Relaxed structures from a DFT study of a regular Al-O bond near the interface of Al2O3 on Al0.25Ga0.75N(0001)

They can include metastable forms and reference structures, such as a clean host or a free molecule. Learned potentials proposed many of the starting structures, and made any amorphous part.

A reaction's end (Al71Ga56H6N75O79), relaxed in HSE06:
287
Lattice="11.4785 0 0 -0.4415 11.47 0 -0.3357 -0.4538 23.5157" pbc="T T T"
N 3.486 0.892 0.018
N 5.571 3.184 0.046
N 2.525 4.002 0.121
N 10.946 4.799 0.116
N 7.839 5.5 0.075
N 0.793 10.098 0.067
N 0.353 1.686 0.206
N 8.721 2.403 0.159
N 4.706 6.297 0.204
N 6.915 8.599 0.189
N 6.532 0.169 0.322
N 1.732 7.087 0.283
N 10.036 7.848 0.332
N 3.941 9.338 0.255
N 9.108 10.924 0.333
Al 5.17 1.462 0.729
Ga 2.179 2.183 0.728
Ga 7.346 3.722 0.689
Ga 10.474 3.01 0.753
Ga 4.315 4.471 0.766
Ga 1.218 5.259 0.803
Ga 9.569 6.003 0.81
Ga 6.534 6.768 0.779
Al 3.484 7.58 0.847
Ga 2.56 10.63 0.761
Ga 10.95 11.344 0.811
Al 8.28 0.724 0.885
Ga 0.352 8.358 0.853
Ga 8.662 9.096 0.903
Al 5.661 9.841 0.863
N 5.172 1.393 2.674
N 2.155 2.169 2.702
N 10.517 2.97 2.706
N 7.4 3.725 2.688
N 4.316 4.49 2.724
N 6.525 6.797 2.734
N 3.401 7.562 2.735
N 5.662 9.891 2.749
N 2.552 10.67 2.723
N 8.244 0.683 2.762
N 1.24 5.303 2.756
N 9.615 6.013 2.764
N 0.395 8.31 2.793
N 8.727 9.09 2.818
N 10.949 11.37 2.753
Al 6.506 0.184 3.335
Al 3.445 0.931 3.338
Ga 5.641 3.193 3.316
Ga 2.551 3.977 3.341
Ga 4.756 6.281 3.345
Ga 3.87 9.368 3.346
Ga 0.366 1.697 3.354
Ga 8.738 2.475 3.354
Ga 10.952 4.745 3.38
Ga 7.835 5.501 3.354
Al 1.683 7.045 3.37
Ga 10.072 7.805 3.38
Ga 6.957 8.576 3.401
Ga 0.811 10.117 3.399
Ga 9.166 10.889 3.394
N 6.537 0.176 5.235
N 3.415 0.894 5.257
N 0.321 1.716 5.31
N 8.794 2.47 5.313
N 5.657 3.208 5.274
N 2.554 3.974 5.292
N 10.938 4.7 5.339
N 7.826 5.535 5.307
N 4.808 6.305 5.301
N 1.673 7.032 5.267
N 10.051 7.832 5.33
N 3.854 9.384 5.299
N 0.838 10.125 5.346
N 9.185 10.835 5.348
N 7.005 8.553 5.351
Ga 8.299 0.675 5.928
Ga 5.192 1.424 5.894
Ga 2.103 2.191 5.938
Al 10.515 2.951 5.947
Ga 7.428 3.726 5.913
Ga 4.331 4.497 5.883
Ga 1.234 5.251 5.945
Ga 9.618 6.021 5.918
Al 6.545 6.795 5.899
Ga 3.442 7.57 5.896
Ga 0.361 8.324 5.935
Al 8.753 9.079 5.927
Ga 5.656 9.864 5.898
Al 2.565 10.627 5.926
Ga -0.077 -0.084 5.965
N 5.187 1.435 7.844
N 4.288 4.479 7.824
N 6.557 6.786 7.785
N 3.457 7.601 7.842
N 8.786 9.087 7.822
N 5.631 9.867 7.842
N 2.597 10.598 7.835
N -0.035 -0.056 7.925
N 8.305 0.695 7.889
N 2.067 2.228 7.912
N 10.517 2.895 7.858
N 7.458 3.687 7.866
N 1.269 5.227 7.918
N 9.641 6.006 7.859
N 0.372 8.315 7.885
Ga 5.648 3.224 8.437
Ga 4.781 6.281 8.397
Ga 6.997 8.593 8.417
Al 3.91 9.347 8.418
Ga 6.522 0.182 8.507
Ga 3.416 0.939 8.485
Al 8.769 2.44 8.463
Al 2.585 3.968 8.473
Ga 10.928 4.71 8.498
Ga 7.868 5.506 8.461
Ga 1.704 7.052 8.499
Ga 10.086 7.783 8.509
Ga 0.827 10.091 8.537
Ga 9.217 10.874 8.504
Al 0.348 1.684 8.555
N 8.796 2.458 10.347
N 4.8 6.252 10.314
N 6.993 8.644 10.347
N 3.956 9.352 10.299
N 3.385 0.912 10.445
N 5.623 3.253 10.374
N 2.66 3.984 10.379
N 7.851 5.508 10.409
N 9.245 10.862 10.449
N 6.482 0.185 10.482
N 0.318 1.673 10.513
N 10.901 4.688 10.46
N 1.725 7.041 10.472
N 10.105 7.748 10.462
N 0.907 10.049 10.523
Ga 7.421 3.697 10.923
Ga 1.253 5.213 10.882
Ga 6.537 6.824 10.937
Al 2.68 10.568 10.916
Ga 5.13 1.507 11.043
Al 4.393 4.544 10.97
Ga 3.537 7.565 10.962
Ga 8.777 9.083 10.998
Al 5.678 9.854 10.959
Ga 8.316 0.673 11.059
Ga 2.087 2.243 11.101
Al 10.477 2.932 11.051
Ga -0.03 -0.193 11.221
Ga 9.574 5.991 11.172
Ga 0.377 8.262 11.161
H 8.382 0.725 12.6
O 4.726 4.752 12.728
O 1.084 5.118 12.701
O 6.628 7.2 12.725
O 5.606 9.754 12.716
O 3.133 10.651 12.661
O 7.32 3.35 12.761
O 3.9 7.43 12.773
O 9.008 8.908 12.825
H 2.822 -0.132 12.893
H 1.899 0.516 12.89
O 4.692 2.046 12.856
O 10.395 3.025 12.873
O 1.888 2.71 12.983
O 9.051 6.072 13.018
O -0.41 10.677 13.028
O 0.225 7.937 13.078
Al 5.661 3.399 13.622
Al 8.155 7.573 13.561
Al 8.762 2.856 13.738
Al 0.478 3.689 13.7
Al 5.383 8.149 13.678
Al 3.957 5.975 13.813
Al 0.809 6.44 13.808
Al 4.497 10.611 13.78
Al 10.475 9.182 13.942
Al 3.254 2.229 13.995
Al 1.298 -0.154 14.286
O 8.605 1.306 14.647
O -0.357 5.359 14.622
O 2.379 6.192 14.667
O 5.52 0.409 14.801
O 4.108 3.609 14.846
Al 9.338 5.684 14.819
O 6.973 8.479 14.76
O 4.361 9.245 14.846
O 5.101 6.694 14.921
O 2.996 0.786 15.033
O 9.611 7.594 14.995
O 0.208 0.929 15.082
O 6.62 2.944 15.112
O 9.009 3.937 15.067
O 9.41 10.185 15.148
O 0.727 9.78 15.179
Al 9.997 0.446 15.366
O 0.82 3.386 15.441
Al 6.982 1.134 15.457
O 7.534 5.845 15.524
Al 7.949 9.514 15.858
Al 6.492 7.192 16.025
Al 7.477 4.148 16.187
Al 4.414 0.767 16.326
Al -0.122 4.754 16.366
Al 2.332 6.374 16.436
O 7.244 11.014 16.414
Al 4.026 9.025 16.526
Al 0.449 1.969 16.595
Al 4.332 3.896 16.592
O 2.489 8.135 16.699
O 9.737 5.695 16.827
Al 0.981 9.171 16.792
O 10.209 1.266 16.886
O 0.723 6.158 16.909
Al 9.646 7.48 16.914
O 6.087 1.324 17.035
O 7.971 8.15 16.995
O 3.793 2.304 17.149
O 5.911 4.46 17.245
O 5.286 7.93 17.219
O 3.252 5.149 17.31
O 10.801 8.79 17.315
O 3.908 10.656 17.259
O -0.267 3.421 17.581
O 8.445 3.73 17.687
Al 7.112 0.292 17.935
O 1.433 1.335 17.996
Al 9.53 2.405 18.019
O 1.553 9.828 18.391
Al 9.063 5.268 18.574
O 8.402 1.122 18.71
Al 3.286 2.269 18.839
O 9.715 7.12 18.868
Al 5.044 7.591 18.948
Al 10.258 9.219 18.987
Al 1.487 -0.057 19.112
Al 5.878 4.567 19.068
O 5.853 10.691 19.073
O 2.088 3.599 19.223
O 8.652 10.027 19.207
Al 4.032 10.57 19.187
O -0.664 10.931 19.213
Al 2.903 5.236 19.252
O 4.63 5.931 19.328
O 3.713 8.732 19.256
O 3.37 0.544 19.449
Al 0.252 3.354 19.351
O 1.667 6.577 19.374
O 10.497 2.078 19.52
O 4.788 3.206 19.546
O 10.625 4.849 19.516
Al 1.92 8.379 19.541
Al 9.802 0.393 19.568
O 7.514 5.14 19.593
Al -0.197 6.581 19.701
Al 7.076 9.616 19.727
O 6.47 8.022 19.811
O 0.098 8.437 19.965
O 1.565 -0.327 21.027
O 6.699 2.007 21.24
O 0.531 3.525 21.225
O 3.025 5.045 21.181
O 3.951 10.538 21.176
O 9.265 0.524 21.302
O 3.393 2.207 21.424
Al 5.217 2.863 21.438
O 5.778 4.687 21.434
O 2.028 8.601 21.354
O 8.916 3.773 21.485
Al 7.575 5.052 21.528
O 10.8 6.294 21.465
O 7.209 9.684 21.497
Al 3.165 0.382 21.553
O 8.001 6.852 21.614
O 4.802 7.57 21.604
O 10 9.201 21.626
Al 0.455 9.533 21.633
Al 10.575 4.47 21.712
Al 8.319 2.041 21.777
Al 2.225 3.559 21.753
Al 4.451 5.821 21.849
Al 6.606 7.998 21.758
Al 3.652 8.935 21.904
Al 9.612 7.464 22.022
Al 8.724 10.395 22.031
H 0.012 1.208 22.702
H 6.228 -0.303 22.814
H 1.365 6.658 22.78
